Relaxed surfaces of CaSnO3 (Pnma)

Miller indices refer to the conventional cell with roughly a = 5.7 Å, b = 7.9 Å, c = 5.5 Å. A slab's termination, or an adsorbate's site, needn't be the most stable one. Unless it was free, the lattice is the bulk crystal's, which may come from another functional.

A (010) slab (8 Ca, 24 O and 8 Sn atoms), relaxed in r2SCAN+rVV10 with the first 14 atoms held:
40
Lattice="5.4976 0 0 0 5.6707 0 0 0 29.2226" pbc="T T F"
O 1.085 1.696 12.986
O 1.664 4.531 12.986
Sn 0 0 13.414
Sn 2.749 2.835 13.414
O 3.834 1.139 13.841
O 4.413 3.975 13.841
O 0.572 0.219 15.381
Ca 5.42 2.531 15.381
O 2.177 3.054 15.381
Ca 2.827 5.366 15.381
O 3.834 1.139 16.921
O 4.413 3.975 16.921
Sn 0 0 17.349
Sn 2.749 2.835 17.349
O 0.478 0.232 7.511
O 2.27 3.067 7.511
Ca 0.124 2.477 7.701
Ca 2.624 5.312 7.701
O 3.785 1.088 9.072
O 4.462 3.924 9.072
Sn 2.766 2.822 9.464
Sn 5.481 5.658 9.464
O 1.048 1.731 9.891
O 1.701 4.567 9.891
O 3.316 2.614 11.444
O 4.931 5.45 11.444
Ca 2.674 0.311 11.455
Ca 0.075 3.146 11.455
O 1.091 1.689 17.811
O 1.658 4.524 17.811
O 3.326 2.627 19.309
O 4.92 5.462 19.309
Ca 2.639 0.293 19.396
Ca 0.11 3.128 19.396
O 1.172 1.61 20.931
O 1.576 4.445 20.931
Sn 5.403 0.031 21.26
Sn 2.843 2.867 21.26
O 3.766 1.11 21.676
O 4.481 3.945 21.676

A (121) slab (16 Ca, 48 O and 16 Sn atoms), relaxed in r2SCAN+rVV10:
80
Lattice="7.8981 0 0 -0.2446 11.148 0 0 0 25.8033" pbc="T T F"
O 3.798 1.744 7.736
O 7.63 9.357 7.662
O 7.705 3.689 7.787
O 4.052 7.407 7.783
O 1.968 5.462 8.098
Ca 1.905 8.244 8.335
Ca 1.972 2.951 8.37
Ca 5.756 2.847 8.535
Ca 5.984 8.189 8.729
Sn 4.078 0.145 8.821
O 6.145 0.541 8.767
Sn 0.052 5.351 8.793
O 1.973 10.509 8.772
Sn -0.085 10.937 8.778
Sn 3.848 5.779 8.852
O 5.897 5.556 9.1
O 0.187 7.245 9.585
O 3.678 3.906 9.708
O 0.743 1.511 9.804
O 4.434 9.584 9.81
O 3.239 6.809 10.438
O 0.451 4.478 10.539
O 3.862 1.001 10.634
O 7.514 10.027 10.553
O 6.069 2.755 10.883
Ca 5.959 0.129 11.332
Ca 1.898 0.078 11.438
O 5.902 7.736 11.408
Sn 0.136 2.71 11.479
Sn 4.101 2.818 11.495
Sn -0.001 8.276 11.472
Sn 3.938 8.399 11.457
Ca 6.288 5.435 11.609
O 1.958 8.934 11.624
Ca 2.172 5.348 11.805
O 2.112 2.773 12.043
O 4.34 4.59 12.48
O 7.707 1.01 12.567
O 0.396 6.612 12.565
O 4.49 9.937 12.719
O 7.479 3.941 13.084
O 4.507 1.72 13.236
O 3.676 7.266 13.238
O 7.63 9.288 13.323
O 1.959 11.106 13.761
Ca 1.899 8.53 13.998
O 2.114 4.944 14.179
Ca 5.682 8.443 14.194
Sn 4.18 0.02 14.325
Sn 0.134 5.479 14.347
Sn 4.073 5.602 14.332
Sn -0.03 11.06 14.308
Ca 2.418 2.652 14.365
O 6.068 6.142 14.395
Ca 6.256 2.602 14.471
O 5.901 11.123 14.92
O 0.454 1.729 15.169
O 4.455 3.851 15.251
O 3.621 9.4 15.265
O 0.832 7.07 15.365
O 3.573 1.219 15.999
O 7.536 4.294 15.993
O 0.394 9.972 16.095
O 3.885 6.633 16.219
O 6.073 8.322 16.703
O 6.069 2.189 17.036
Sn 0.238 2.585 16.983
Sn 4.156 2.941 17.025
O 2.099 3.369 17.031
Sn 0.224 8.099 16.952
Sn 4.019 8.527 17.011
Ca 5.985 5.689 17.074
Ca 6.214 11.031 17.268
Ca 2.1 10.927 17.434
Ca 2.166 5.634 17.469
O 2.104 8.416 17.705
O 0.02 6.471 18.02
O 4.265 10.189 18.016
O 0.518 0.986 18.067
O 4.339 4.522 18.141

A (001) slab (8 Ca, 24 O and 8 Sn atoms), relaxed in r2SCAN+rVV10:
40
Lattice="5.6707 0 0 0 7.8713 0 0 0 25.4364" pbc="T T F"
O 3.809 4.015 7.703
O 3.809 7.792 7.703
O 0.307 1.968 7.925
Ca 2.702 1.968 8.187
Ca 2.726 5.904 8.436
Sn 5.508 0.082 8.652
Sn 5.508 3.853 8.652
O 0.337 5.904 8.746
O 1.659 0.356 9.628
O 1.659 3.58 9.628
O 4.638 0.357 10.44
O 4.638 3.579 10.44
O 3.102 5.904 10.714
Ca 0.331 1.968 11.345
Sn 2.83 3.946 11.314
Sn 2.83 7.861 11.314
Ca 5.405 5.904 11.388
O 2.613 1.968 11.868
O 1.152 4.38 12.423
O 1.152 7.427 12.423
O 3.988 4.38 13.013
O 3.988 7.427 13.013
O 5.448 1.968 13.568
Ca 2.57 5.904 14.048
Ca 3.166 1.968 14.092
Sn 5.665 3.946 14.122
Sn 5.665 7.861 14.122
O 0.267 5.904 14.723
O 1.802 0.357 14.997
O 1.802 3.579 14.997
O 4.494 0.356 15.808
O 4.494 3.58 15.808
O 3.172 5.904 16.69
Sn 2.673 0.082 16.785
Sn 2.673 3.853 16.785
Ca 5.561 5.904 17
Ca 5.537 1.968 17.249
O 3.142 1.968 17.511
O 0.974 4.015 17.733
O 0.974 7.792 17.733

A (101) slab (12 Ca, 36 O and 12 Sn atoms), relaxed in r2SCAN+rVV10 with the first 20 atoms held:
60
Lattice="7.8713 0 0 0 7.8981 0 0 0 25.7186" pbc="T T F"
O 1.968 3.341 11.457
O 4.363 1.606 11.618
O 7.444 1.606 11.618
O 5.904 6.976 11.762
Sn 0 3.582 12.02
Sn 3.936 3.582 12.02
Sn 0 7.531 12.02
Sn 3.936 7.531 12.02
O 1.968 0.188 12.278
O 0.428 5.558 12.421
O 3.508 5.558 12.421
O 5.904 3.823 12.582
Ca 5.904 1.711 13.725
Ca 5.904 5.768 13.837
O 0.428 3.12 13.979
O 3.508 3.12 13.979
O 4.363 7.871 14.007
O 7.444 7.871 14.007
Ca 1.968 5.222 14.15
Ca 1.968 1.382 14.261
O 1.968 7.482 7.43
O 4.351 5.659 7.738
O 7.456 5.659 7.738
O 5.904 3.211 7.794
Sn 3.959 3.722 8.12
Sn 7.848 3.722 8.12
Sn 0.086 7.577 8.084
Sn 3.849 7.577 8.084
O 1.968 4.026 8.311
O 5.904 7.841 8.425
O 0.238 1.704 8.478
O 3.698 1.704 8.478
Ca 5.904 5.782 9.713
Ca 5.904 1.848 9.8
O 0.444 7.201 10.038
O 3.492 7.201 10.038
Ca 1.968 1.437 10.143
O 4.339 4.069 10.078
O 7.468 4.069 10.078
Ca 1.968 5.417 10.288
O 1.968 7.162 15.437
O 4.399 5.441 15.57
O 7.408 5.441 15.57
O 5.904 2.899 15.664
Sn 0.004 3.471 15.973
Sn 3.932 3.471 15.973
Sn 3.964 7.403 15.99
Sn 7.843 7.403 15.99
O 1.968 4.038 16.184
O 0.432 1.488 16.363
O 3.503 1.488 16.363
O 5.904 7.7 16.619
Ca 5.904 5.453 17.641
Ca 5.904 1.922 17.699
Ca 1.968 0.845 17.916
O 4.338 3.729 17.943
O 7.469 3.729 17.943
O 0.445 7.02 17.947
O 3.49 7.02 17.947
Ca 1.968 5.351 17.989

A (100) slab (8 Ca, 24 O and 8 Sn atoms), relaxed in r2SCAN+rVV10:
40
Lattice="5.4976 0 0 0 7.8713 0 0 0 25.8045" pbc="T T F"
O 1.734 4.073 7.695
O 1.734 7.734 7.695
Ca 2.582 1.968 8.309
O 4.906 5.904 8.352
Sn 0.095 4.028 8.746
Ca 2.692 5.904 8.691
Sn 0.095 7.779 8.746
O 0.313 1.968 8.783
O 3.824 0.38 9.677
O 3.824 3.555 9.677
O 1.025 4.337 10.503
O 1.025 7.47 10.503
Ca 5.431 1.968 11.163
O 3.366 5.904 11.223
Sn 2.793 3.966 11.448
Sn 2.793 7.841 11.448
O 2.245 1.968 11.581
Ca 0.092 5.904 11.912
O 4.453 0.406 12.599
O 4.453 3.53 12.599
O 1.704 4.341 13.206
O 1.704 7.466 13.206
Ca 2.841 1.968 13.893
O 4.993 5.904 14.223
Sn 0.044 0.03 14.356
Sn 0.044 3.906 14.356
O 0.618 1.968 14.582
Ca 2.682 5.904 14.641
O 3.774 0.401 15.301
O 3.774 3.535 15.301
O 1.076 4.316 16.127
O 1.076 7.491 16.127
O 3.061 5.904 17.021
Sn 2.844 0.092 17.058
Ca 5.44 1.968 17.114
Sn 2.844 3.843 17.058
O 2.157 1.968 17.452
Ca 5.331 5.904 17.496
O 4.483 0.137 18.11
O 4.483 3.799 18.11

A (140) slab (24 Ca, 72 O and 24 Sn atoms), relaxed in r2SCAN+rVV10:
120
Lattice="5.4976 0 0 0 24.0096 0 0 0 25.5487" pbc="T T F"
O 4.922 2.561 7.322
O 0.831 14.685 7.342
O 1.273 5.799 7.507
O 3.627 17.055 7.589
O 5.044 10.436 7.728
O 0.473 22.332 7.671
Sn 0.102 4.264 7.823
Ca 2.635 21.893 7.816
Ca 2.844 10.519 7.989
Sn 5.363 16.228 7.958
Ca 0.073 0.531 8.35
O 4.163 20.049 8.282
O 3.898 5.091 8.484
O 2.28 0.904 8.618
O 3.147 12.735 8.604
Ca 5.443 12.759 8.627
Sn 2.682 6.706 8.658
O 1.799 8.53 8.681
O 1.146 17.499 8.723
Sn 2.863 18.609 8.736
Ca 2.579 14.982 8.893
Ca 2.982 2.976 9.312
O 4.358 7.694 9.328
O 1.651 20.16 9.338
Sn 0.017 9.414 9.371
Sn 5.456 21.405 9.37
O 3.833 22.632 9.508
O 4.749 15.223 9.569
O 0.788 3.806 9.655
O 1.137 11.129 9.802
O 4.51 1.375 10.306
O 3.853 10.413 10.287
Sn 2.763 0.131 10.4
O 1.142 22.823 10.396
Ca 5.37 5.92 10.52
O 2.124 6.335 10.542
Sn 2.734 12.156 10.538
O 3.454 17.886 10.465
O 1.559 13.864 10.568
Ca 0.174 18.379 10.725
Ca 2.821 8.562 11.222
O 4.958 20.534 11.183
O 3.886 4.047 11.304
O 4.378 13.056 11.341
O 1.729 1.614 11.399
Sn 0.058 2.794 11.356
O 0.526 8.901 11.372
Ca 2.683 21.1 11.418
Sn 5.474 14.785 11.452
O 1.029 16.529 11.729
Ca 5.432 11.151 12.14
O 3.356 23.308 12.18
Sn 2.724 5.428 12.323
O 4.29 6.735 12.312
Sn 2.776 17.383 12.342
Ca 0.108 23.742 12.261
O 1.08 4.23 12.394
O 3.892 15.707 12.385
O 1.693 19.179 12.421
O 2.162 11.681 12.455
O 4.911 1.908 13.094
O 4.441 18.419 13.128
O 1.542 6.854 13.236
Sn 5.473 8.162 13.226
O 3.829 9.359 13.155
Sn 0.027 20.216 13.206
O 1.143 21.892 13.163
Ca 2.857 13.856 13.288
Ca 2.683 2.438 13.408
O 0.607 14.291 13.369
O 3.778 21.07 13.82
O 4.478 11.976 14.149
Ca 5.432 16.499 14.131
Sn 2.725 22.814 14.097
O 1.629 0.533 14.208
O 3.275 4.689 14.177
O 1.137 9.543 14.245
Sn 2.807 10.795 14.193
Ca 0.072 5.027 14.327
O 2.209 17.065 14.366
Ca 2.923 19.22 14.824
Sn 5.483 1.433 15.011
O 4.873 7.255 15.007
Ca 2.621 7.669 15.029
O 4.308 23.734 14.981
Sn 0.015 13.459 15.149
O 0.705 19.713 15.084
O 1.761 12.215 15.243
O 3.891 14.776 15.153
O 1.105 3.176 15.262
O 3.885 2.46 15.747
O 3.537 9.784 15.894
O 1.084 14.966 16.041
O 2 22.376 15.979
Sn 2.766 4.175 16.178
O 1.609 5.895 16.221
Ca 0.233 10.613 16.237
Sn 2.708 16.194 16.179
O 4.4 17.439 16.211
Ca 5.328 22.616 16.656
Sn 0.114 18.99 16.813
O 3.895 20.1 16.825
Ca 2.694 0.83 16.922
O 0.399 0.855 16.945
O 4.548 5.059 16.867
Sn 5.431 6.883 16.891
O 5.029 12.685 16.931
O 1.149 8.498 17.064
Ca 2.821 13.058 17.199
O 1.415 17.55 17.267
Ca 0.095 3.07 17.56
Sn 2.614 21.371 17.59
Sn 2.851 9.326 17.726
Ca 5.384 15.706 17.733
O 2.295 3.153 17.821
O 3.221 15.267 17.878
O 4.021 7.791 18.042
O 0.878 20.544 17.96
O 2.173 11.028 18.227
O 3.58 22.913 18.207

A (010) slab (8 Ca, 24 O and 8 Sn atoms), relaxed in r2SCAN+rVV10:
40
Lattice="5.4976 0 0 0 5.6707 0 0 0 30.7627" pbc="T T F"
O 0.584 0.148 7.488
Ca 2.68 5.418 7.679
O 4.131 4.055 8.862
O 3.661 1.122 9.097
Sn 5.44 0.07 9.328
Sn 2.758 2.832 9.637
O 1.566 4.461 9.843
O 1.129 1.659 10.028
Ca 2.635 0.273 11.408
O 4.911 5.449 11.365
O 3.377 2.615 11.521
Ca 0.106 3.167 11.453
O 1.073 1.704 13.003
O 1.636 4.509 12.954
Sn 5.475 0.007 13.37
Sn 2.739 2.829 13.455
O 4.395 3.994 13.848
O 3.825 1.133 13.855
O 0.575 0.219 15.353
Ca 5.42 2.531 15.366
O 2.174 3.055 15.409
Ca 2.827 5.367 15.397
O 3.851 1.158 16.915
O 4.421 3.968 16.908
Sn 0.009 5.664 17.308
Sn 2.771 2.843 17.393
O 1.113 1.674 17.809
O 1.676 4.54 17.76
O 4.869 5.45 19.242
Ca 2.643 0.332 19.31
O 3.336 2.613 19.397
Ca 0.114 3.109 19.355
O 1.62 4.494 20.734
O 1.182 1.626 20.92
Sn 5.488 5.668 21.125
Sn 2.806 2.905 21.435
O 4.586 3.958 21.666
O 4.115 1.219 21.901
Ca 0.069 2.582 23.084
O 2.164 2.983 23.275

A (010) slab (12 Ca, 36 O and 12 Sn atoms), relaxed in r2SCAN+rVV10 with the first 26 atoms held:
60
Lattice="5.4976 0 0 0 5.6707 0 0 0 37.094" pbc="T T F"
O 3.834 1.139 13.841
O 4.413 3.975 13.841
O 0.572 0.219 15.381
Ca 5.42 2.531 15.381
O 2.177 3.054 15.381
Ca 2.827 5.366 15.381
O 3.834 1.139 16.921
O 4.413 3.975 16.921
Sn 0 0 17.349
Sn 2.749 2.835 17.349
O 1.085 1.696 17.777
O 1.664 4.531 17.777
Ca 2.671 0.305 19.317
O 3.321 2.617 19.317
Ca 0.078 3.14 19.317
O 4.926 5.452 19.317
O 1.085 1.696 20.857
O 1.664 4.531 20.857
Sn 0 0 21.285
Sn 2.749 2.835 21.285
O 3.834 1.139 21.713
O 4.413 3.975 21.713
O 0.572 0.219 23.253
Ca 5.42 2.531 23.253
O 2.177 3.054 23.253
Ca 2.827 5.366 23.253
O 0.477 0.23 7.511
O 2.272 3.066 7.511
Ca 0.124 2.477 7.701
Ca 2.624 5.312 7.701
O 3.784 1.087 9.074
O 4.462 3.922 9.074
Sn 2.766 2.822 9.464
Sn 5.481 5.657 9.464
O 1.047 1.731 9.89
O 1.702 4.566 9.89
O 3.316 2.615 11.444
O 4.931 5.45 11.444
Ca 2.675 0.312 11.455
Ca 0.074 3.147 11.455
O 1.084 1.697 12.987
O 1.665 4.532 12.987
Sn 0 0.001 13.413
Sn 2.748 2.836 13.413
O 3.847 1.149 24.774
O 4.4 3.984 24.774
Sn 2.75 2.828 25.217
Sn 5.497 5.663 25.217
O 1.097 1.678 25.686
O 1.652 4.513 25.686
O 3.331 2.62 27.176
O 4.915 5.455 27.176
Ca 2.635 0.286 27.268
Ca 0.114 3.121 27.268
O 1.173 1.603 28.8
O 1.576 4.438 28.8
Sn 5.402 0.027 29.127
Sn 2.845 2.862 29.127
O 3.766 1.106 29.547
O 4.481 3.941 29.547
